Relaxed crystal structures

Zn7Al22O40 (P1), relaxed in r2SCAN:
{"group": "P1", "cell": {"a": 9.806, "b": 9.854, "c": 8.054, "alpha": 65.78, "beta": 66.12, "gamma": 80.28}, "sites": [["Al", "1a", 0, 0, 0], ["Zn", "1a", 0.2034, 0.6064, 0.5917], ["Zn", "1a", 0.4068, 0.1963, 0.1972], ["Al", "1a", 0.6053, 0.8017, 0.7981], ["Al", "1a", 0.8039, 0.4031, 0.3949], ["Zn", "1a", 0.2963, 0.8999, 0.1492], ["Zn", "1a", 0.501, 0.5064, 0.7413], ["Zn", "1a", 0.6984, 0.1008, 0.3459], ["Zn", "1a", 0.8981, 0.7035, 0.943], ["Zn", "1a", 0.1001, 0.3068, 0.5426], ["Al", "1a", 0.9487, 0.3539, 0.9669], ["Al", "1a", 0.1503, 0.9524, 0.5705], ["Al", "1a", 0.351, 0.5526, 0.1698], ["Al", "1a", 0.5497, 0.1524, 0.7692], ["Al", "1a", 0.9434, 0.8518, 0.4669], ["Al", "1a", 0.1517, 0.4526, 0.0716], ["Al", "1a", 0.3506, 0.0549, 0.6726], ["Al", "1a", 0.5574, 0.6584, 0.2766], ["Al", "1a", 0.7526, 0.2543, 0.8692], ["Al", "1a", 0.8448, 0.5576, 0.6625], ["Al", "1a", 0.0509, 0.1489, 0.274], ["Al", "1a", 0.2501, 0.7495, 0.8759], ["Al", "1a", 0.451, 0.3539, 0.4706], ["Al", "1a", 0.6524, 0.9459, 0.0842], ["Al", "1a", 0.0415, 0.6549, 0.2695], ["Al", "1a", 0.2519, 0.2534, 0.8697], ["Al", "1a", 0.4592, 0.8502, 0.4699], ["Al", "1a", 0.6538, 0.4539, 0.0654], ["Al", "1a", 0.8536, 0.0496, 0.6672], ["O", "1a", 0.846, 0.0557, 0.9116], ["O", "1a", 0.0507, 0.1603, 0.0233], ["O", "1a", 0.9669, 0.8506, 0.2239], ["O", "1a", 0.1588, 0.9514, 0.8163], ["O", "1a", 0.0306, 0.6589, 0.5091], ["O", "1a", 0.2537, 0.7725, 0.6325], ["O", "1a", 0.1424, 0.4332, 0.8498], ["O", "1a", 0.3719, 0.5467, 0.3948], ["O", "1a", 0.2313, 0.2553, 0.1141], ["O", "1a", 0.4621, 0.3696, 0.2214], ["O", "1a", 0.3403, 0.0359, 0.4575], ["O", "1a", 0.5744, 0.1474, -0.0115], ["O", "1a", 0.4427, 0.8563, 0.7255], ["O", "1a", 0.6555, 0.9672, 0.8107], ["O", "1a", 0.5474, 0.6415, 0.0294], ["O", "1a", 0.7635, 0.7488, 0.6334], ["O", "1a", 0.6473, 0.455, 0.315], ["O", "1a", 0.8664, 0.542, 0.428], ["O", "1a", 0.7512, 0.2422, 0.6293], ["O", "1a", 0.9572, 0.3463, 0.2116], ["O", "1a", 0.4633, 0.8498, 0.2278], ["O", "1a", 0.2458, 0.7333, 0.1175], ["O", "1a", 0.3549, 0.0698, 0.897], ["O", "1a", 0.1345, 0.9591, 0.3423], ["O", "1a", 0.6672, 0.4456, 0.8274], ["O", "1a", 0.4454, 0.3355, 0.7181], ["O", "1a", 0.5347, 0.666, 0.5044], ["O", "1a", 0.3334, 0.5559, 0.9417], ["O", "1a", 0.8674, 0.0486, 0.4268], ["O", "1a", 0.6283, 0.9558, 0.3111], ["O", "1a", 0.7569, 0.2691, 0.0942], ["O", "1a", 0.5332, 0.1606, 0.541], ["O", "1a", 0.0658, 0.6455, 0.0289], ["O", "1a", 0.8463, 0.5329, 0.9174], ["O", "1a", 0.9594, 0.8718, 0.6929], ["O", "1a", 0.7265, 0.7623, 0.1126], ["O", "1a", 0.2663, 0.2489, 0.6302], ["O", "1a", 0.0446, 0.1376, 0.5176], ["O", "1a", 0.1595, 0.4679, 0.2922], ["O", "1a", 0.9342, 0.3554, 0.7423]]}

Mg7Al22O40 (C2), relaxed in r2SCAN:
{"group": "I2", "cell": {"a": 12.718, "b": 8.046, "c": 12.723, "beta": 90.04}, "sites": [["Mg", "2b", 0.5, 0.25, 0], ["Mg", "4c", 0.198, 0.0005, 0.3998], ["Mg", "4c", 0.3995, -0.001, 0.7992], ["Mg", "4c", 0.3049, 0.2542, 0.5968], ["Al", "4c", 0.0998, 0.2471, 0.1967], ["Al", "4c", 0.2519, 0.6255, 0.5014], ["Al", "4c", 0.45, 0.6282, 0.8999], ["Al", "4c", 0.6512, 0.627, 0.3042], ["Al", "4c", 0.8513, 0.6256, 0.7032], ["Al", "4c", 0.0492, 0.629, 0.0991], ["Al", "4c", 0.3976, 0.8661, 0.5501], ["Al", "4c", 0.5995, 0.8751, 0.9491], ["Al", "4c", 0.8017, 0.878, 0.3498], ["Al", "4c", -0.0008, 0.8748, 0.7551], ["Al", "4c", 0.1937, 0.8725, 0.1488], ["O", "4c", 0.9443, 0.8558, 0.8875], ["O", "4c", 0.145, 0.8603, 0.2896], ["O", "4c", 0.3422, 0.8639, 0.6895], ["O", "4c", 0.5445, 0.8641, 0.0888], ["O", "4c", 0.7487, 0.8633, 0.4898], ["O", "4c", 0.1159, 0.1415, 0.9437], ["O", "4c", 0.3099, 0.135, 0.3448], ["O", "4c", 0.5104, 0.1349, 0.7446], ["O", "4c", 0.7066, 0.1407, 0.1444], ["O", "4c", 0.9111, 0.1412, 0.5449], ["O", "4c", 0.1529, 0.3798, 0.3013], ["O", "4c", 0.3566, 0.393, 0.711], ["O", "4c", 0.5522, 0.3937, 0.1129], ["O", "4c", 0.7567, 0.3892, 0.5158], ["O", "4c", 0.9521, 0.3772, 0.9054], ["O", "4c", 0.9969, 0.1234, 0.2524], ["O", "4c", 0.1876, 0.1175, 0.6564], ["O", "4c", 0.3874, 0.1096, 0.0597], ["O", "4c", 0.5886, 0.1001, 0.4561], ["O", "4c", 0.7941, 0.1172, 0.8493]]}

Zn7Al22O40 (C2), relaxed in r2SCAN:
{"group": "I2", "cell": {"a": 12.755, "b": 8.049, "c": 12.706, "beta": 89.79}, "sites": [["Zn", "2b", 0.5, 0.25, 0], ["Al", "4c", 0.1988, 0.0003, 0.3996], ["Zn", "4c", 0.4014, 0.001, 0.8006], ["Zn", "4c", 0.3018, 0.2527, 0.6006], ["Zn", "4c", 0.0989, 0.2487, 0.1953], ["Al", "4c", 0.2523, 0.6245, 0.5009], ["Al", "4c", 0.4492, 0.6227, 0.8966], ["Al", "4c", 0.6488, 0.6276, 0.3052], ["Al", "4c", 0.849, 0.6227, 0.6983], ["Al", "4c", 0.0494, 0.6309, 0.0985], ["Al", "4c", 0.4013, 0.8741, 0.5496], ["Al", "4c", 0.6004, 0.875, 0.9499], ["Al", "4c", 0.8011, 0.8785, 0.3484], ["Al", "4c", -0.0008, 0.8768, 0.7548], ["Al", "4c", 0.2003, 0.8764, 0.1475], ["O", "4c", 0.9368, 0.8541, 0.8829], ["O", "4c", 0.1508, 0.867, 0.2973], ["O", "4c", 0.3421, 0.8675, 0.6885], ["O", "4c", 0.543, 0.8543, 0.0877], ["O", "4c", 0.7514, 0.8759, 0.4958], ["O", "4c", 0.1172, 0.1502, 0.9452], ["O", "4c", 0.2999, 0.1298, 0.345], ["O", "4c", 0.5158, 0.1383, 0.7468], ["O", "4c", 0.7078, 0.1444, 0.1436], ["O", "4c", 0.9064, 0.1274, 0.5473], ["O", "4c", 0.1554, 0.3865, 0.3112], ["O", "4c", 0.3567, 0.3915, 0.7104], ["O", "4c", 0.5539, 0.39, 0.1126], ["O", "4c", 0.7584, 0.3873, 0.5103], ["O", "4c", 0.9549, 0.3951, 0.9106], ["O", "4c", 0.9897, 0.1122, 0.2546], ["O", "4c", 0.188, 0.1139, 0.657], ["O", "4c", 0.389, 0.1099, 0.0545], ["O", "4c", 0.5893, 0.1117, 0.4551], ["O", "4c", 0.7872, 0.1111, 0.8557]]}

Co7Al22O40 (C2), relaxed in r2SCAN:
{"group": "I2", "cell": {"a": 12.776, "b": 8.061, "c": 12.719, "beta": 89.75}, "sites": [["Co", "2b", 0.5, 0.25, 0], ["Al", "4c", 0.1987, -0.0005, 0.3995], ["Co", "4c", 0.4016, 0.0002, 0.8007], ["Co", "4c", 0.3014, 0.2515, 0.6005], ["Co", "4c", 0.0994, 0.2485, 0.1956], ["Al", "4c", 0.2522, 0.6238, 0.5009], ["Al", "4c", 0.4493, 0.6218, 0.8965], ["Al", "4c", 0.6486, 0.6269, 0.3053], ["Al", "4c", 0.8489, 0.6221, 0.6983], ["Al", "4c", 0.0495, 0.6303, 0.0985], ["Al", "4c", 0.4013, 0.8735, 0.5495], ["Al", "4c", 0.6003, 0.8742, 0.95], ["Al", "4c", 0.8012, 0.8779, 0.3483], ["Al", "4c", 0.9991, 0.8763, 0.755], ["Al", "4c", 0.2004, 0.8756, 0.1475], ["O", "4c", 0.9365, 0.8533, 0.883], ["O", "4c", 0.1509, 0.8664, 0.2972], ["O", "4c", 0.3419, 0.8668, 0.6882], ["O", "4c", 0.5427, 0.8527, 0.0874], ["O", "4c", 0.7515, 0.8753, 0.4959], ["O", "4c", 0.1173, 0.1498, 0.9454], ["O", "4c", 0.2997, 0.1293, 0.345], ["O", "4c", 0.5162, 0.1382, 0.7466], ["O", "4c", 0.7081, 0.144, 0.1436], ["O", "4c", 0.9064, 0.1263, 0.5473], ["O", "4c", 0.1554, 0.3863, 0.3115], ["O", "4c", 0.3569, 0.391, 0.7105], ["O", "4c", 0.554, 0.3895, 0.1131], ["O", "4c", 0.7587, 0.387, 0.5104], ["O", "4c", 0.9551, 0.3949, 0.9107], ["O", "4c", 0.9896, 0.1113, 0.2545], ["O", "4c", 0.1875, 0.1129, 0.6573], ["O", "4c", 0.3889, 0.1089, 0.0545], ["O", "4c", 0.589, 0.1107, 0.4551], ["O", "4c", 0.7868, 0.11, 0.8558]]}

Al3VO6 (R3), relaxed in SCAN:
{"group": "R3", "cell": {"a": 4.837, "c": 13.132}, "sites": [["V", "3a", 0, 0, 0.352], ["Al", "3a", 0, 0, 0.146], ["Al", "3a", 0, 0, 0.6452], ["Al", "3a", 0, 0, 0.8485], ["O", "9b", 0.3106, -0.0042, 0.245], ["O", "9b", 0.6923, -0.0206, 0.7484]]}

Y3Al5O12 (Ia-3d), relaxed in SCAN:
{"group": "Ia-3d", "cell": {"a": 11.989}, "sites": [["Y", "24c", 0.125, 0, 0.25], ["Al", "16a", 0, 0, 0], ["Al", "24d", 0.375, 0, 0.25], ["O", "96h", -0.0308, 0.0503, 0.1488]]}

GaAl3O6 (Pc), relaxed in r2SCAN:
{"group": "Pc", "cell": {"a": 8.351, "b": 4.813, "c": 5.174, "beta": 122.43}, "sites": [["Ga", "2a", 0.354, 0.7515, 0.062], ["Al", "2a", 0.6494, 0.7487, 0.9364], ["Al", "2a", 0.8498, 0.2487, 0.0469], ["Al", "2a", 0.1415, 0.2515, 0.936], ["O", "2a", 0.088, 0.5896, 0.7291], ["O", "2a", 0.2367, 0.0553, 0.7375], ["O", "2a", 0.4018, 0.6113, 0.7332], ["O", "2a", 0.602, 0.0915, 0.7433], ["O", "2a", 0.7451, 0.5554, 0.7345], ["O", "2a", 0.8996, 0.097, 0.7394]]}
